Relaxed surfaces of FeMn2N3 (P63/mmc)

Miller indices refer to the conventional cell with roughly a = 3.5 Å, c = 12.1 Å. A slab's termination, or an adsorbate's site, needn't be the most stable one. Unless it was free, the lattice is the bulk crystal's, which may come from another functional.

A (0001) slab (4 Fe, 8 Mn and 12 N atoms), relaxed in r2SCAN:
24
Lattice="3.4778 0 0 0 6.0484 0 0 0 24.3812" pbc="T T F"
Mn 1.739 1.049 7.232
N 0 2.03 7.223
Mn 0 4.073 7.232
N 1.739 5.054 7.223
Fe 0 1.993 9.149
Fe 1.739 5.017 9.149
N 1.739 0.992 9.217
N 0 4.016 9.217
Mn 1.739 1.047 11.186
N 0 2.026 11.166
Mn 0 4.071 11.186
N 1.739 5.05 11.166
N 1.739 0.999 13.215
Mn 0 1.977 13.195
N 0 4.023 13.215
Mn 1.739 5.002 13.195
Fe 1.739 1.031 15.232
N 0 2.032 15.164
Fe 0 4.055 15.232
N 1.739 5.056 15.164
Mn 0 1.976 17.149
Mn 1.739 5 17.149
N 1.739 0.994 17.159
N 0 4.018 17.159

A (10-10) slab (8 Fe, 16 Mn and 24 N atoms, net moment 0.3 μB), relaxed in r2SCAN:
48
Lattice="3.4778 0 0 0 12.0622 0 0 0 24.4264" pbc="T T F"
N 0 1.02 7.149
N 0 5.011 7.149
N 0 9.047 7.15
Mn 0 7.054 7.346
Mn 0 11.039 7.346
Fe 0 3.016 7.403
Mn 1.739 1.033 8.013
Mn 1.739 4.998 8.013
N 1.739 6.992 8.133
Fe 1.739 9.047 8.091
N 1.739 11.102 8.133
N 1.739 3.016 8.303
N 1.739 9.047 10.127
N 1.739 0.988 10.222
N 1.739 5.043 10.222
Mn 1.739 7.019 10.217
Mn 1.739 11.075 10.217
Fe 1.739 3.016 10.266
Mn 0 0.999 11.17
Mn 0 5.032 11.17
N 0 7.007 11.18
Fe 0 9.047 11.154
N 0 11.087 11.18
N 0 3.016 11.282
N 0 9.047 13.145
N 0 0.976 13.246
N 0 5.055 13.246
Fe 0 3.016 13.272
Mn 0 7.031 13.256
Mn 0 11.063 13.256
Mn 1.739 0.988 14.209
Mn 1.739 5.043 14.209
N 1.739 7.019 14.205
Fe 1.739 9.047 14.161
N 1.739 11.074 14.205
N 1.739 3.016 14.299
N 1.739 9.047 16.124
N 1.739 0.961 16.294
Fe 1.739 3.016 16.335
N 1.739 5.071 16.294
Mn 1.739 7.064 16.413
Mn 1.739 11.029 16.413
Fe 0 9.047 17.023
Mn 0 1.023 17.081
Mn 0 5.008 17.081
N 0 3.016 17.277
N 0 7.051 17.277
N 0 11.042 17.277

A (10-11) slab (16 Fe, 32 Mn and 48 N atoms), relaxed in r2SCAN with the first 40 atoms held:
96
Lattice="6.977 0 0 1.7336 12.4333 0 0 0 26.4737" pbc="T T F"
N 1.774 3.193 11.052
N 5.263 3.193 11.052
Mn 1.797 11.446 11.06
Mn 5.285 11.446 11.06
N 3.488 0.98 11.515
N 6.977 0.98 11.515
Mn 1.735 5.117 11.509
Mn 5.223 5.117 11.509
Mn 3.551 2.93 12.039
Mn 7.04 2.93 12.039
N 1.798 7.067 12.034
N 5.286 7.067 12.034
N 3.512 4.853 12.497
N 7.001 4.853 12.497
Mn 1.735 9.034 12.489
Mn 5.223 9.034 12.489
Fe 3.533 6.825 13.002
Fe 7.021 6.825 13.002
N 1.774 10.947 12.99
N 5.263 10.947 12.99
Fe 3.508 0.491 13.472
Fe 6.997 0.491 13.472
N 3.512 8.802 13.484
N 7.001 8.802 13.484
N 3.529 2.462 13.977
N 7.018 2.462 13.977
Mn 3.551 10.715 13.985
Mn 7.04 10.715 13.985
N 1.755 0.249 14.44
N 5.243 0.249 14.44
Mn 3.49 4.386 14.434
Mn 6.978 4.386 14.434
Mn 1.818 2.199 14.964
Mn 5.306 2.199 14.964
N 3.553 6.336 14.959
N 7.041 6.336 14.959
N 1.778 4.122 15.422
N 5.267 4.122 15.422
Mn 3.49 8.303 15.413
Mn 6.978 8.303 15.413
N 3.489 0.1 7.541
N 6.978 0.1 7.541
Fe 3.445 1.937 7.959
Fe 6.934 1.937 7.959
N 3.489 3.895 8.208
N 6.977 3.895 8.208
Mn 3.473 12.31 8.17
Mn 6.962 12.309 8.17
N 1.714 1.782 8.684
N 5.202 1.782 8.684
Mn 3.456 5.795 8.774
Mn 6.945 5.795 8.774
Mn 1.789 3.698 9.067
Mn 5.278 3.698 9.067
N 3.493 7.763 9.16
N 6.982 7.763 9.16
N 1.72 5.604 9.561
N 5.209 5.603 9.561
Mn 3.467 9.67 9.687
Mn 6.955 9.67 9.687
Fe 1.795 7.566 10.013
Fe 5.283 7.566 10.013
N 3.494 11.622 9.966
N 6.982 11.622 9.966
N 1.724 9.533 10.531
N 5.213 9.533 10.531
Fe 1.746 1.256 10.582
Fe 5.234 1.256 10.582
Fe 1.807 6.06 15.892
Fe 5.295 6.06 15.892
N 3.562 10.216 15.943
N 7.05 10.216 15.943
N 1.792 8.127 16.508
N 5.281 8.127 16.508
Fe 3.492 12.183 16.461
Fe 6.98 12.183 16.461
Mn 1.82 10.079 16.786
Mn 5.308 10.079 16.786
N 1.832 1.712 16.913
N 5.321 1.712 16.913
N 1.793 11.986 17.314
N 5.281 11.986 17.314
Mn 1.763 3.618 17.407
Mn 5.252 3.618 17.407
Mn 3.585 1.521 17.7
Mn 7.073 1.521 17.7
N 1.839 5.533 17.79
N 5.327 5.533 17.79
N 3.552 3.421 18.266
N 7.041 3.421 18.266
Mn 1.813 7.439 18.304
Mn 5.301 7.44 18.304
Fe 3.596 5.379 18.515
Fe 7.084 5.379 18.515
N 3.552 7.216 18.933
N 7.04 7.216 18.933

A (21-30) slab (20 Fe, 40 Mn and 60 N atoms, net moment 2.1 μB), relaxed in r2SCAN with the first 48 atoms held:
120
Lattice="9.2176 0 0 0 12.0622 0 0 0 24.9896" pbc="T T F"
N 2.671 0.98 10.597
Fe 2.656 3.016 10.579
N 2.671 5.051 10.597
Mn 2.641 7.028 10.563
N 2.689 9.047 10.618
Mn 2.641 11.066 10.563
N 0.672 3.016 10.949
Mn 0.72 0.997 11.003
Mn 0.72 5.035 11.003
N 0.69 7.012 10.969
Fe 0.706 9.047 10.987
N 0.69 11.082 10.969
N 5.968 0.98 11.738
Fe 5.952 3.016 11.72
N 5.968 5.051 11.738
Mn 5.938 7.028 11.704
Mn 5.938 11.066 11.704
N 5.986 9.047 11.759
Mn 4.017 0.997 12.144
N 3.969 3.016 12.09
Mn 4.017 5.035 12.144
N 3.987 7.012 12.11
Fe 4.002 9.047 12.128
N 3.987 11.082 12.11
Mn 0.017 7.028 12.845
Mn 0.017 11.066 12.845
N 0.047 0.98 12.879
Fe 0.031 3.016 12.862
N 0.047 5.051 12.879
N 0.065 9.047 12.9
N 7.265 3.016 13.231
Mn 7.313 0.997 13.285
Mn 7.313 5.035 13.285
N 7.283 7.012 13.251
Fe 7.299 9.047 13.269
N 7.283 11.082 13.251
N 3.343 0.98 14.021
Fe 3.328 3.016 14.003
N 3.343 5.051 14.021
Mn 3.314 7.028 13.986
N 3.361 9.047 14.041
Mn 3.314 11.066 13.986
Mn 1.392 0.997 14.427
N 1.345 3.016 14.372
Mn 1.392 5.035 14.427
N 1.362 7.012 14.392
Fe 1.378 9.047 14.41
N 1.362 11.082 14.392
N 1.928 1.001 7.124
N 1.928 5.03 7.124
Fe 1.854 3.016 7.238
Mn 1.819 7.042 7.256
N 1.935 9.047 7.28
Mn 1.819 11.051 7.256
N 9.138 7.017 7.44
N 9.138 11.077 7.44
N 9.161 3.016 7.535
Mn 0.128 1.039 7.6
Mn 0.128 4.993 7.6
Fe 0.101 9.047 7.588
N 5.215 1.036 8.542
N 5.215 4.995 8.542
N 5.249 9.047 8.525
Mn 3.308 1.008 8.617
Mn 3.308 5.023 8.617
N 3.26 6.993 8.632
Mn 5.183 6.999 8.583
N 3.26 11.1 8.632
Mn 5.183 11.094 8.583
N 3.184 3.016 8.654
Fe 5.121 3.016 8.678
Fe 3.353 9.047 8.658
Mn 8.591 7.033 9.329
Mn 8.591 11.061 9.329
N 8.62 0.978 9.41
Fe 8.602 3.016 9.411
N 8.62 5.053 9.41
N 8.653 9.047 9.462
N 6.684 6.997 9.831
Fe 6.668 9.047 9.845
N 6.684 11.097 9.831
Mn 6.697 1.017 9.865
N 6.664 3.016 9.851
Mn 6.697 5.014 9.865
Fe 6.583 3.016 15.144
Mn 6.554 7.048 15.124
N 6.587 9.047 15.139
Mn 6.554 11.046 15.124
N 6.567 0.965 15.158
N 6.567 5.066 15.158
N 4.598 3.016 15.528
N 4.631 7.009 15.58
Fe 4.649 9.047 15.579
N 4.631 11.084 15.58
Mn 4.66 1.002 15.661
Mn 4.66 5.03 15.661
Fe 0.681 3.016 16.332
N 0.849 9.047 16.336
Fe 8.131 9.047 16.311
N 0.774 0.962 16.358
Mn 8.068 0.968 16.406
N 0.774 5.069 16.358
Mn 8.068 5.063 16.406
Mn 0.726 7.04 16.373
N 8.036 7.067 16.448
N 8.036 11.026 16.448
Mn 0.726 11.054 16.373
N 8.002 3.016 16.464
Fe 3.932 3.016 17.401
Mn 3.906 7.07 17.39
Mn 3.906 11.024 17.39
N 4.114 0.986 17.549
N 4.114 5.046 17.549
N 4.09 9.047 17.455
Mn 2.215 1.011 17.734
N 2.099 3.016 17.71
Mn 2.215 5.02 17.734
Fe 2.18 9.047 17.751
N 2.106 7.033 17.866
N 2.106 11.061 17.866
